Relaxed structures: R-3m Bi2Se3(0001) on Cmcm SnSe(010)

6 cells of Bi2Se3(0001) on 5 of SnSe(010), with [1-210] along [001]; the film is strained by +1.9% and −1.3% in the plane and −0.2% along its normal. The learned potential PET-MAD placed the film on the substrate, for up to three pairs of terminations. DFT then relaxed up to 6 Å on each side of the interface, with the rest of the substrate held and the rest of the film rigid, and the same atoms of each slab alone.

The interface (36 Bi, 94 Se and 40 Sn atoms), relaxed in r2SCAN+rVV10:
170
Lattice="4.2284 0 0 0 21.2763 0 0 0 64" pbc="T T F"
Sn 0.921 4.089 6.947
Sn 0.921 8.344 6.947
Sn 0.921 12.599 6.947
Sn 0.921 16.854 6.947
Sn 0.921 21.11 6.947
Se 3.192 2.057 7.193
Se 3.192 6.312 7.193
Se 3.192 10.567 7.193
Se 3.192 14.822 7.193
Se 3.192 19.078 7.193
Se 1.073 4.179 9.648
Se 1.073 8.434 9.648
Se 1.073 12.689 9.648
Se 1.073 16.945 9.648
Se 1.073 21.2 9.648
Sn 3.019 1.939 9.896
Sn 3.019 6.195 9.896
Sn 3.019 10.45 9.896
Sn 3.019 14.705 9.896
Sn 3.019 18.96 9.896
Sn 1.057 2.128 12.884
Sn 1.057 6.383 12.884
Sn 1.057 10.638 12.884
Sn 1.057 14.893 12.884
Sn 1.057 19.149 12.884
Se 3.171 0 13.13
Se 3.171 4.255 13.13
Se 3.171 8.511 13.13
Se 3.171 12.766 13.13
Se 3.171 17.021 13.13
Se 1.057 2.128 15.59
Se 1.057 6.383 15.59
Se 1.057 10.638 15.59
Se 1.057 14.893 15.59
Se 1.057 19.149 15.59
Sn 3.171 0 15.836
Sn 3.171 4.255 15.836
Sn 3.171 8.511 15.836
Sn 3.171 12.766 15.836
Sn 3.171 17.021 15.836
Sn 1.057 0 18.753
Sn 1.057 4.255 18.753
Sn 1.057 8.511 18.753
Sn 1.057 12.766 18.753
Sn 1.057 17.021 18.753
Se 3.171 2.128 18.999
Se 3.171 6.383 18.999
Se 3.171 10.638 18.999
Se 3.171 14.893 18.999
Se 3.171 19.149 18.999
Se 1.057 0 21.459
Se 1.057 4.255 21.459
Se 1.057 8.511 21.459
Se 1.057 12.766 21.459
Se 1.057 17.021 21.459
Sn 3.171 2.128 21.705
Sn 3.171 6.383 21.705
Sn 3.171 10.638 21.705
Sn 3.171 14.893 21.705
Sn 3.171 19.149 21.705
Sn 1.17 6.749 24.564
Sn 1.177 15.234 24.637
Sn 1.177 19.529 24.649
Sn 1.177 2.482 24.68
Sn 1.177 10.999 24.687
Se 3.287 8.655 24.846
Se 3.289 17.155 24.762
Se 3.291 4.385 24.916
Se 3.291 0.149 24.958
Se 3.291 12.901 24.96
Se 1.183 6.532 27.251
Se 1.183 19.286 27.344
Se 1.184 2.286 27.397
Se 1.182 10.767 27.396
Se 1.184 15.05 27.361
Sn 3.3 17.353 27.468
Sn 3.3 4.631 27.605
Sn 3.299 8.827 27.565
Sn 3.303 0.351 27.665
Sn 3.303 13.12 27.66
Se 3.323 2.869 30.712
Se 1.21 6.422 30.733
Se 3.323 9.985 30.74
Se 1.208 13.517 30.725
Se 3.323 17.067 30.74
Se 1.209 20.628 30.744
Bi 3.323 0.501 32.291
Bi 1.21 4.032 32.267
Bi 3.324 7.582 32.293
Bi 1.209 11.148 32.286
Bi 3.323 14.672 32.288
Bi 1.21 18.233 32.298
Se 1.209 1.649 34.223
Se 3.323 5.188 34.197
Se 1.21 8.736 34.209
Se 3.323 12.287 34.218
Se 1.209 15.828 34.21
Se 3.323 19.369 34.216
Bi 3.324 2.788 36.144
Bi 1.21 6.335 36.144
Bi 3.324 9.881 36.144
Bi 1.21 13.427 36.144
Bi 3.324 16.973 36.144
Bi 1.21 20.519 36.144
Se 3.323 0.406 37.697
Se 1.209 3.952 37.697
Se 3.323 7.498 37.697
Se 1.209 11.044 37.697
Se 3.323 14.59 37.697
Se 1.209 18.136 37.697
Se 1.214 1.646 40.448
Se 3.328 5.192 40.448
Se 1.214 8.739 40.448
Se 3.328 12.284 40.448
Se 1.214 15.831 40.448
Se 3.328 19.377 40.448
Bi 3.33 2.809 41.999
Bi 1.216 6.355 41.999
Bi 3.33 9.901 41.999
Bi 1.216 13.447 41.999
Bi 3.33 16.993 41.999
Bi 1.216 20.539 41.999
Se 3.327 0.434 43.93
Se 1.213 3.98 43.93
Se 3.327 7.526 43.93
Se 1.213 11.072 43.93
Se 3.327 14.618 43.93
Se 1.213 18.164 43.93
Bi 1.21 1.606 45.864
Bi 3.324 5.152 45.864
Bi 1.21 8.699 45.864
Bi 3.324 12.245 45.864
Bi 1.21 15.791 45.864
Bi 3.324 19.337 45.864
Se 3.323 2.77 47.417
Se 1.209 6.316 47.417
Se 3.323 9.862 47.417
Se 1.209 13.408 47.417
Se 3.323 16.954 47.417
Se 1.209 20.5 47.417
Se 3.328 0.464 50.168
Se 1.214 4.01 50.168
Se 3.328 7.556 50.168
Se 1.214 11.102 50.168
Se 3.328 14.649 50.168
Se 1.214 18.195 50.168
Bi 1.216 1.627 51.719
Bi 3.33 5.173 51.719
Bi 1.216 8.719 51.719
Bi 3.33 12.265 51.719
Bi 1.216 15.811 51.719
Bi 3.33 19.357 51.719
Se 3.331 2.777 53.63
Se 1.217 6.323 53.63
Se 3.331 9.869 53.63
Se 1.217 13.415 53.63
Se 3.331 16.961 53.63
Se 1.217 20.507 53.63
Bi 3.327 0.384 55.564
Bi 1.212 3.93 55.564
Bi 3.327 7.476 55.564
Bi 1.212 11.022 55.564
Bi 3.327 14.568 55.564
Bi 1.212 18.114 55.564
Se 1.214 1.544 57.096
Se 3.328 5.09 57.096
Se 1.214 8.636 57.096
Se 3.328 12.182 57.096
Se 1.214 15.728 57.096
Se 3.328 19.274 57.096

The strained slab of R-3m Bi2Se3(0001) alone (36 Bi and 54 Se atoms), relaxed in r2SCAN+rVV10:
90
Lattice="4.2284 0 0 0 21.2763 0 0 0 40.32" pbc="T T F"
Se 3.327 2.881 6.996
Se 1.213 6.427 6.994
Se 3.326 9.971 6.998
Se 1.212 13.519 6.997
Se 3.328 17.066 6.998
Se 1.214 20.612 6.999
Bi 3.326 0.496 8.53
Bi 1.21 4.042 8.528
Bi 3.324 7.584 8.528
Bi 1.21 11.133 8.528
Bi 3.324 14.679 8.529
Bi 1.212 18.224 8.529
Se 1.21 1.643 10.46
Se 3.324 5.188 10.461
Se 1.21 8.733 10.46
Se 3.323 12.28 10.459
Se 1.208 15.827 10.461
Se 3.326 19.371 10.459
Bi 3.32 2.785 12.374
Bi 1.206 6.331 12.374
Bi 3.32 9.877 12.374
Bi 1.206 13.423 12.374
Bi 3.32 16.969 12.374
Bi 1.206 20.515 12.374
Se 3.319 0.402 13.927
Se 1.205 3.949 13.927
Se 3.319 7.495 13.927
Se 1.205 11.041 13.927
Se 3.319 14.587 13.927
Se 1.205 18.133 13.927
Se 1.21 1.643 16.678
Se 3.324 5.189 16.678
Se 1.21 8.735 16.678
Se 3.324 12.281 16.678
Se 1.21 15.827 16.678
Se 3.324 19.373 16.678
Bi 3.326 2.805 18.229
Bi 1.211 6.352 18.229
Bi 3.326 9.898 18.229
Bi 1.211 13.444 18.229
Bi 3.326 16.99 18.229
Bi 1.211 20.536 18.229
Se 3.323 0.43 20.159
Se 1.208 3.976 20.159
Se 3.323 7.522 20.159
Se 1.208 11.068 20.159
Se 3.323 14.614 20.159
Se 1.208 18.16 20.159
Bi 1.206 1.603 22.094
Bi 3.32 5.149 22.094
Bi 1.206 8.695 22.094
Bi 3.32 12.241 22.094
Bi 1.206 15.787 22.094
Bi 3.32 19.333 22.094
Se 3.319 2.766 23.647
Se 1.205 6.312 23.647
Se 3.319 9.858 23.647
Se 1.205 13.405 23.647
Se 3.319 16.951 23.647
Se 1.205 20.497 23.647
Se 3.324 0.461 26.398
Se 1.21 4.007 26.398
Se 3.324 7.553 26.398
Se 1.21 11.099 26.398
Se 3.324 14.645 26.398
Se 1.21 18.191 26.398
Bi 1.211 1.623 27.949
Bi 3.326 5.17 27.949
Bi 1.211 8.716 27.949
Bi 3.326 12.262 27.949
Bi 1.211 15.808 27.949
Bi 3.326 19.354 27.949
Se 3.327 2.773 29.859
Se 1.213 6.319 29.859
Se 3.327 9.866 29.859
Se 1.213 13.412 29.859
Se 3.327 16.958 29.859
Se 1.213 20.504 29.859
Bi 3.323 0.381 31.794
Bi 1.208 3.927 31.794
Bi 3.323 7.473 31.794
Bi 1.208 11.019 31.794
Bi 3.323 14.565 31.794
Bi 1.208 18.111 31.794
Se 1.21 1.541 33.326
Se 3.324 5.087 33.326
Se 1.21 8.633 33.326
Se 3.324 12.179 33.326
Se 1.21 15.725 33.326
Se 3.324 19.271 33.326
